Relaxed structures: CdSe0.125Te0.875/Cd0.5Mg0.5Se0.5Te0.5 on Cd0.5Mg0.5Se0.5Te0.5(110)

Each layer is strained to the substrate's lattice, and an alloy is one quasirandom cell.

Bulk CdSe0.125Te0.875, strained in its (110) plane (16 Cd, 2 Se and 14 Te atoms), relaxed in r2SCAN+rVV10:
32
Lattice="8.8487 0 0 0 12.514 0 0 0 9.4861" pbc="T T T"
Cd 4.416 0.085 1.19
Te 2.196 4.583 1.2
Te 6.65 4.614 1.208
Cd 0.014 6.304 1.183
Cd 4.408 6.274 1.189
Te 2.188 10.936 1.2
Te 6.66 10.936 1.201
Cd 0.009 0.168 1.29
Se 0.029 1.555 3.571
Te 4.403 1.556 3.574
Cd 6.731 3.094 3.563
Te 0.014 7.74 3.577
Te 4.41 7.73 3.577
Cd 2.217 9.436 3.554
Cd 6.631 9.41 3.561
Cd 2.125 3.183 3.656
Cd 8.846 0.143 5.824
Cd 4.429 0.053 5.928
Se 2.196 4.618 5.908
Te 6.65 4.623 5.911
Cd 0.092 6.219 5.931
Cd 4.33 6.191 5.924
Te 2.187 10.929 5.915
Te 6.663 10.922 5.914
Cd 2.194 3.261 8.195
Te 0.024 1.514 8.287
Te 4.398 1.55 8.287
Cd 6.651 3.177 8.3
Te 0.013 7.746 8.28
Te 4.41 7.744 8.28
Cd 6.643 9.438 8.297
Cd 2.205 9.464 8.304

Bulk Cd0.5Mg0.5Se0.5Te0.5, strained in its (110) plane (8 Cd, 8 Mg, 8 Se and 8 Te atoms), relaxed in r2SCAN+rVV10:
32
Lattice="8.8487 0 0 0 12.514 0 0 0 8.8393" pbc="T T T"
Cd 8.79 0.085 1.104
Te 2.178 4.587 1.097
Te 6.679 4.635 1.145
Cd 4.413 6.292 1.083
Te 2.241 10.981 1.144
Se 6.639 11.016 1.09
Mg 4.563 0.008 1.223
Cd 0.026 6.393 1.21
Cd 2.223 2.894 3.339
Cd 6.711 9.514 3.312
Se 4.464 1.413 3.37
Se 8.819 1.446 3.403
Cd 6.637 2.984 3.425
Se 0.009 7.94 3.368
Te 4.411 7.895 3.384
Mg 2.091 9.436 3.453
Mg 4.4 12.354 5.414
Te 2.223 4.644 5.534
Se 6.651 4.665 5.491
Mg 4.564 6.15 5.527
Cd 8.776 6.274 5.453
Se 2.156 11.03 5.485
Se 6.651 11.054 5.52
Mg 8.821 12.468 5.519
Se 8.829 1.462 7.64
Cd 6.707 3.089 7.634
Te 4.466 7.933 7.647
Mg 2.219 9.551 7.597
Te 4.411 1.453 7.692
Mg 2.061 2.949 7.708
Te 8.815 7.961 7.711
Mg 6.633 9.667 7.709

A superlattice of the two layers (48 Cd, 16 Mg, 20 Se and 44 Te atoms), relaxed in r2SCAN:
128
Lattice="8.8487 0 0 0 12.514 0 0 0 36.6508" pbc="T T T"
Te 6.668 4.603 1.141
Cd 0.018 6.327 1.134
Cd 4.405 6.258 1.149
Te 2.174 10.954 1.13
Cd 4.417 0.092 1.205
Cd 0.007 0.212 1.248
Te 2.178 4.555 1.186
Te 6.673 10.969 1.198
Se 0.032 1.59 3.538
Cd 6.727 3.123 3.531
Te 4.401 7.727 3.539
Cd 6.632 9.401 3.537
Cd 2.214 9.456 3.499
Te 4.397 1.586 3.575
Te 0.021 7.74 3.551
Cd 2.125 3.228 3.669
Cd 8.843 0.149 5.778
Cd 4.432 0.061 5.919
Se 2.197 4.649 5.92
Te 6.651 4.64 5.89
Cd 0.087 6.245 5.924
Cd 4.336 6.215 5.908
Te 2.188 10.938 5.872
Te 6.663 10.924 5.89
Cd 2.191 3.262 8.187
Te 0.023 1.514 8.252
Te 4.403 1.558 8.282
Cd 6.657 3.186 8.279
Te 0.014 7.768 8.279
Te 4.413 7.771 8.261
Cd 2.204 9.486 8.276
Cd 6.647 9.463 8.291
Cd 4.409 6.284 10.645
Cd 4.419 0.099 10.679
Te 2.196 4.597 10.672
Te 6.654 4.631 10.674
Cd 0.017 6.322 10.673
Te 2.19 10.95 10.671
Te 6.662 10.951 10.691
Cd 0.011 0.182 10.754
Se 0.028 1.584 13.026
Cd 6.726 3.118 13.036
Te 4.411 7.741 13.033
Cd 2.221 9.45 13.031
Te 4.405 1.57 13.071
Cd 2.133 3.204 13.131
Te 0.016 7.752 13.077
Cd 6.631 9.419 13.055
Cd 8.84 0.148 15.261
Cd 4.434 0.08 15.439
Se 2.196 4.642 15.383
Te 6.651 4.633 15.398
Cd 4.34 6.21 15.384
Te 2.191 10.95 15.39
Te 6.659 10.933 15.414
Cd 0.083 6.247 15.45
Cd 2.214 3.236 17.638
Te 0.009 1.518 17.72
Te 4.423 7.793 17.717
Cd 6.628 3.18 17.786
Te 0 7.793 17.808
Cd 2.205 9.498 17.796
Cd 6.641 9.51 17.848
Te 4.408 1.499 17.854
Cd 8.786 0.018 20.114
Te 2.192 4.609 20.085
Cd 4.412 6.301 20.094
Se 6.619 10.981 20.091
Te 6.662 4.647 20.175
Cd 0.021 6.372 20.227
Te 2.255 10.956 20.187
Mg 4.557 12.499 20.185
Se 4.467 1.38 22.333
Cd 2.221 2.848 22.29
Cd 6.699 9.516 22.328
Se 8.816 1.413 22.401
Cd 6.635 2.953 22.417
Se 0.001 7.94 22.365
Te 4.406 7.892 22.397
Mg 2.088 9.415 22.483
Cd 8.774 6.252 24.437
Mg 4.422 12.359 24.395
Te 2.223 4.614 24.49
Se 6.646 4.643 24.482
Mg 4.563 6.121 24.518
Se 2.174 11.033 24.489
Se 6.664 11.06 24.534
Mg 8.84 12.471 24.527
Se 8.841 1.457 26.641
Cd 6.707 3.07 26.626
Te 4.461 7.913 26.634
Mg 2.223 9.536 26.581
Te 4.409 1.44 26.673
Mg 2.073 2.941 26.684
Te 8.812 7.958 26.683
Mg 6.622 9.654 26.705
Cd 8.789 0.061 28.935
Te 2.172 4.568 28.918
Cd 4.401 6.281 28.918
Se 6.625 11.007 28.909
Te 6.671 4.626 28.968
Cd 0.022 6.379 29.012
Te 2.239 10.954 28.97
Mg 4.547 12.502 29.034
Cd 6.699 9.497 31.124
Se 4.461 1.398 31.166
Se 8.82 1.425 31.238
Cd 2.219 2.88 31.169
Cd 6.636 2.966 31.241
Se 0.005 7.931 31.167
Te 4.399 7.874 31.233
Mg 2.084 9.422 31.281
Cd 8.779 6.248 33.237
Mg 4.417 12.35 33.204
Se 6.647 4.65 33.306
Se 2.171 11.024 33.303
Se 6.664 11.057 33.319
Te 2.222 4.624 33.372
Mg 4.56 6.123 33.373
Mg 8.844 12.477 33.37
Te 4.395 1.498 35.425
Cd 6.731 3.066 35.447
Mg 2.22 9.528 35.393
Mg 6.625 9.583 35.432
Se 0.005 1.457 35.5
Te 4.442 7.887 35.511
Te 8.827 7.932 35.485
Mg 2.055 2.963 35.571
